Relaxed structures: In0.5625Ga0.4375As/AlAs0.25Sb0.75 on In0.5625Ga0.4375As(001)

Each layer is strained to the substrate's lattice, and an alloy is one quasirandom cell.

Bulk In0.5625Ga0.4375As, strained in its (001) plane (16 As, 7 Ga and 9 In atoms), relaxed in r2SCAN+rVV10:
32
Lattice="8.3382 0 0 0 8.3382 0 0 0 11.7875" pbc="T T T"
Ga 4.212 4.207 0.786
In 8.305 4.201 0.784
In 4.206 8.302 0.794
In 8.297 8.293 0.797
As 2.182 4.274 2.181
As 6.165 4.171 2.295
As 2.083 8.229 2.325
As 6.25 0.004 2.438
In 2.1 2.134 3.708
Ga 6.234 2.141 3.726
Ga 2.103 6.196 3.695
Ga 6.235 6.204 3.712
As 0.001 6.148 5.046
As 4.167 6.162 5.075
As 4.272 2.179 5.185
As 8.232 2.188 5.156
Ga 4.202 4.208 6.569
Ga 8.303 4.206 6.562
In 4.203 8.304 6.583
In 8.296 8.302 6.579
As 2.084 4.174 7.875
As 6.252 4.275 7.992
As 2.091 0.007 8.079
As 6.238 8.234 8.196
In 2.107 6.197 9.545
Ga 6.237 6.197 9.549
In 6.233 2.142 9.557
In 2.109 2.151 9.551
As 8.234 6.237 10.96
As 0.004 2.085 11.079
As 4.279 6.146 11.051
As 4.17 2.192 11.171

Bulk AlAs0.25Sb0.75, strained in its (001) plane (16 Al, 4 As and 12 Sb atoms), relaxed in r2SCAN+rVV10:
32
Lattice="8.3382 0 0 0 8.3382 0 0 0 12.3458" pbc="T T T"
Al 4.163 4.045 0.706
Al 0.004 4.058 0.683
Al 0.095 0.107 0.781
Al 4.067 0.12 0.801
As 2.065 0.069 2.282
Sb 6.264 0.055 2.285
Sb 2.069 4.131 2.292
Sb 6.268 4.112 2.286
Al 2.077 6.372 3.709
Al 1.99 1.996 3.845
Al 6.255 6.255 3.806
Al 6.363 2.08 3.948
As 0.032 2.067 5.369
Sb 4.15 2.071 5.366
Sb 0.024 6.267 5.375
Sb 4.141 6.27 5.369
Al 0.003 0.117 6.874
Al 0.019 4.047 6.856
Al 4.17 0.018 6.974
Al 4.154 4.152 6.952
Sb 2.059 0.06 8.517
Sb 6.281 0.06 8.516
Sb 2.06 4.103 8.52
Sb 6.279 4.106 8.517
Al 2.067 6.252 10.005
Al 6.27 6.266 10.028
Al 2.083 2.079 10.212
Al 6.253 2.064 10.229
As 0.015 2.056 11.601
As 4.152 2.057 11.603
Sb 0.014 6.275 11.615
Sb 4.153 6.274 11.609

A superlattice of the two layers (24 Al, 30 As, 11 Ga, 13 In and 18 Sb atoms), relaxed in r2SCAN:
96
Lattice="8.3382 0 0 0 8.3382 0 0 0 36.1886" pbc="T T T"
In 0.01 4.123 0.648
In 8.315 0.036 0.762
Ga 4.16 4.194 0.754
In 4.192 8.308 0.862
As 2.153 4.243 2.167
As 6.189 4.164 2.19
As 6.281 0.016 2.422
As 2.057 8.252 2.351
In 2.096 2.14 3.737
Ga 6.24 2.16 3.692
Ga 2.078 6.188 3.67
Ga 6.262 6.19 3.658
As 8.333 6.142 5.041
As 4.176 6.155 5.021
As 4.289 2.185 5.172
As 8.219 2.195 5.156
Ga 4.208 4.217 6.546
Ga 8.3 4.207 6.558
In 4.209 8.294 6.558
In 8.293 8.302 6.574
As 2.09 4.179 7.859
As 6.25 4.278 7.979
As 2.097 0.009 8.073
As 6.234 8.234 8.193
In 2.112 2.164 9.548
In 2.109 6.192 9.543
Ga 6.239 6.19 9.539
In 6.236 2.151 9.55
As 4.287 6.129 11.043
As 8.23 6.216 10.956
As 0.003 2.109 11.086
As 4.177 2.214 11.172
In 4.211 8.301 12.536
Ga 4.224 4.215 12.608
In 8.289 4.21 12.621
In 8.292 8.288 12.551
As 2.188 4.297 14
As 2.09 8.213 14.046
As 6.156 4.178 14.176
As 6.242 8.334 14.182
In 2.104 2.098 15.432
Ga 6.226 2.071 15.537
Ga 2.119 6.244 15.499
Ga 6.222 6.271 15.556
As 8.273 2.078 16.929
As 0.025 6.263 16.866
As 4.225 2.06 16.984
As 4.145 6.279 16.96
Al 8.327 4.188 18.22
Al 4.176 4.164 18.279
Al 0.075 8.324 18.284
Al 4.083 0.01 18.37
As 2.047 0.023 19.801
Sb 2.057 4.157 19.826
Sb 6.28 8.332 19.841
Sb 6.277 4.168 19.852
Al 1.982 1.984 21.341
Al 2.068 6.368 21.277
Al 6.369 2.075 21.444
Al 6.258 6.255 21.425
As 0.032 2.063 22.886
Sb 4.15 2.066 22.871
Sb 4.125 6.269 22.945
Sb 0.036 6.264 22.96
Al 0.006 0.13 24.42
Al 0.021 4.029 24.4
Al 4.165 0.034 24.517
Al 4.148 4.132 24.494
Sb 2.058 0.067 26.065
Sb 6.281 0.066 26.058
Sb 2.057 4.094 26.069
Sb 6.279 4.102 26.057
Al 2.062 6.252 27.549
Al 6.274 6.267 27.568
Al 2.078 2.077 27.762
Al 6.257 2.066 27.773
As 4.151 2.059 29.133
Sb 4.154 6.271 29.147
As 0.015 2.051 29.155
Sb 0.013 6.279 29.173
Al 4.161 4.037 30.587
Al 0.008 4.051 30.58
Al 0.092 0.113 30.698
Al 4.067 0.128 30.672
As 2.091 0.085 32.179
Sb 6.237 0.078 32.184
Sb 2.078 4.119 32.185
Sb 6.261 4.084 32.168
Al 6.22 6.245 33.647
Al 2.116 6.374 33.58
Al 2.01 1.999 33.772
Al 6.345 2.084 33.884
Sb 0.011 6.294 35.137
As 0.037 2.038 35.247
Sb 4.148 2.131 35.348
Sb 4.158 6.207 35.26
